Relaxed surfaces of CuAlTe2 (P-4m2)

Miller indices refer to the conventional cell with roughly a = 4.3 Å, c = 6.0 Å. A slab's termination, or an adsorbate's site, needn't be the most stable one. Unless it was free, the lattice is the bulk crystal's, which may come from another functional.

A (112) slab (10 Al, 10 Cu and 20 Te atoms), relaxed in r2SCAN+rVV10 with the first 10 atoms held:
40
Lattice="5.9796 0 0 0 8.5005 0 0 0 33.4853" pbc="T T F"
Te 4.485 6.514 13.605
Te 1.495 0.059 15.63
Al 2.99 2.235 15.68
Te 1.495 4.411 15.73
Cu 2.99 6.485 15.68
Al 0 0.132 17.805
Cu 0 4.382 17.805
Te 4.485 6.457 17.755
Te 4.485 2.308 17.855
Te 1.495 4.353 19.88
Te 1.469 4.433 6.8
Te 1.351 0.123 7.116
Cu 2.533 6.485 7.782
Al 2.371 2.378 7.951
Cu 0.31 4.184 9.062
Te 4.54 6.256 9.265
Al 5.926 8.477 9.305
Te 4.556 2.25 9.386
Cu 2.995 2.207 11.413
Te 1.489 4.279 11.372
Al 3.017 6.43 11.416
Te 1.505 0.108 11.459
Cu 0.022 0.084 13.542
Te 4.482 2.152 13.507
Al 5.969 4.333 13.554
Cu 3.012 2.283 19.943
Al 2.98 6.535 19.931
Te 1.492 0.215 19.978
Te 4.495 2.259 22.026
Cu 0.006 0.16 22.072
Al 0.027 4.437 22.069
Te 4.479 6.588 22.113
Te 1.566 0.117 24.1
Al 2.937 2.39 24.18
Te 1.55 4.612 24.22
Cu 3.3 6.683 24.423
Al 5.361 8.489 25.534
Cu 5.523 4.382 25.703
Te 4.34 2.244 26.369
Te 4.459 6.434 26.685
